Relaxed structures: PdN2

In PdN2, one Pd atom in 8 was replaced by Na or Hf. All runs used one cell of 24 atoms, in which the atoms and the lattice relaxed.

PdN2 (Pa-3), relaxed in vdW-DF3-opt1 (Quantum ESPRESSO):
{"group": "Pa-3", "cell": {"a": 4.943}, "sites": [["N", "8c", 0.0738, 0.0738, 0.0738], ["Pd", "4b", 0, 0, 0.5]]}

PdN2 (Pa-3), relaxed in TPSS (VASP):
{"group": "Pa-3", "cell": {"a": 5.053}, "sites": [["N", "8c", 0.0701, 0.0701, 0.0701], ["Pd", "4b", 0, 0, 0.5]]}

PdN2 (Pa-3), relaxed in HISS (our DFT code):
{"group": "Pa-3", "cell": {"a": 5.334}, "sites": [["N", "8c", 0.061, 0.061, 0.061], ["Pd", "4b", 0, 0, 0.5]]}

Na substituting for Pd in PdN2 (Pa-3), 1 in 8, relaxed in r2SCAN (our DFT code) (doubtful):
{"group": "R-3", "cell": {"a": 7.255, "c": 17.67}, "sites": [["N", "6c", 0, 0, 0.2154], ["N", "6c", 0, 0, 0.2835], ["N", "18f", 0.0314, 0.4371, 0.7419], ["N", "18f", 0.0493, 0.4635, 0.2375], ["Na", "3a", 0, 0, 0], ["Pd", "3b", 0, 0, 0.5], ["Pd", "9d", 0, 0.5, 0.5], ["Pd", "9e", 0, 0.5, 0]]}

Na substituting for Pd in PdN2 (Pa-3), 1 in 8, relaxed in PBEsol (our DFT code):
{"group": "R-3", "cell": {"a": 7.126, "c": 17.305}, "sites": [["N", "6c", 0, 0, 0.2139], ["N", "6c", 0, 0, 0.285], ["N", "18f", 0.0301, 0.4326, 0.7421], ["N", "18f", 0.051, 0.4615, 0.237], ["Na", "3a", 0, 0, 0], ["Pd", "3b", 0, 0, 0.5], ["Pd", "9d", 0, 0.5, 0.5], ["Pd", "9e", 0, 0.5, 0]]}

Na substituting for Pd in PdN2 (Pa-3), 1 in 8, relaxed in vdW-DF3-opt1 (Quantum ESPRESSO):
{"group": "R-3", "cell": {"a": 7.181, "c": 17.461}, "sites": [["N", "6c", 0, 0, 0.2142], ["N", "6c", 0, 0, 0.2848], ["N", "18f", 0.0316, 0.4352, 0.7417], ["N", "18f", 0.0502, 0.4607, 0.2372], ["Na", "3a", 0, 0, 0], ["Pd", "3b", 0, 0, 0.5], ["Pd", "9d", 0, 0.5, 0.5], ["Pd", "9e", 0, 0.5, 0]]}

Na substituting for Pd in PdN2 (Pa-3), 1 in 8, relaxed in HSE06 (VASP):
{"group": "R-3", "cell": {"a": 7.4, "c": 17.909}, "sites": [["N", "6c", 0, 0, 0.216], ["N", "6c", 0, 0, 0.2818], ["N", "18f", 0.0291, 0.4369, 0.742], ["N", "18f", 0.048, 0.4668, 0.2377], ["Na", "3a", 0, 0, 0], ["Pd", "3b", 0, 0, 0.5], ["Pd", "9d", 0, 0.5, 0.5], ["Pd", "9e", 0, 0.5, 0]]}

Hf substituting for Pd in PdN2 (Pa-3), 1 in 8, relaxed in r2SCAN (our DFT code) (doubtful):
{"group": "R-3", "cell": {"a": 7.051, "c": 17.094}, "sites": [["Hf", "3a", 0, 0, 0], ["N", "6c", 0, 0, 0.2137], ["N", "6c", 0, 0, 0.2861], ["N", "18f", 0.045, 0.4476, 0.7376], ["N", "18f", 0.0535, 0.453, 0.2366], ["Pd", "3b", 0, 0, 0.5], ["Pd", "9d", 0, 0.5, 0.5], ["Pd", "9e", 0, 0.5, 0]]}

Hf substituting for Pd in PdN2 (Pa-3), 1 in 8, relaxed in PBEsol (our DFT code):
{"group": "R-3", "cell": {"a": 6.95, "c": 16.92}, "sites": [["Hf", "3a", 0, 0, 0], ["N", "6c", 0, 0, 0.2124], ["N", "6c", 0, 0, 0.2874], ["N", "18f", 0.0443, 0.443, 0.7381], ["N", "18f", 0.0558, 0.4522, 0.2362], ["Pd", "3b", 0, 0, 0.5], ["Pd", "9d", 0, 0.5, 0.5], ["Pd", "9e", 0, 0.5, 0]]}

Hf substituting for Pd in PdN2 (Pa-3), 1 in 8, relaxed in vdW-DF3-opt1 (Quantum ESPRESSO):
{"group": "R-3", "cell": {"a": 7.011, "c": 17.048}, "sites": [["Hf", "3a", 0, 0, 0], ["N", "6c", 0, 0, 0.2128], ["N", "6c", 0, 0, 0.2871], ["N", "18f", 0.0453, 0.4451, 0.7377], ["N", "18f", 0.055, 0.4521, 0.2363], ["Pd", "3b", 0, 0, 0.5], ["Pd", "9d", 0, 0.5, 0.5], ["Pd", "9e", 0, 0.5, 0]]}

Hf substituting for Pd in PdN2 (Pa-3), 1 in 8, relaxed in TPSS (VASP):
{"group": "R-3", "cell": {"a": 7.081, "c": 17.159}, "sites": [["Hf", "3a", 0, 0, 0], ["N", "6c", 0, 0, 0.2134], ["N", "6c", 0, 0, 0.2864], ["N", "18f", 0.0455, 0.4476, 0.7373], ["N", "18f", 0.0538, 0.4526, 0.2365], ["Pd", "3b", 0, 0, 0.5], ["Pd", "9d", 0, 0.5, 0.5], ["Pd", "9e", 0, 0.5, 0]]}

Hf substituting for Pd in PdN2 (Pa-3), 1 in 8, relaxed in HSE06 (our DFT code):
{"group": "R-3", "cell": {"a": 7.049, "c": 16.963}, "sites": [["Hf", "3a", 0, 0, 0], ["N", "6c", 0, 0, 0.2139], ["N", "6c", 0, 0, 0.2856], ["N", "18f", 0.0432, 0.4468, 0.7373], ["N", "18f", 0.0536, 0.4538, 0.2365], ["Pd", "3b", 0, 0, 0.5], ["Pd", "9d", 0, 0.5, 0.5], ["Pd", "9e", 0, 0.5, 0]]}
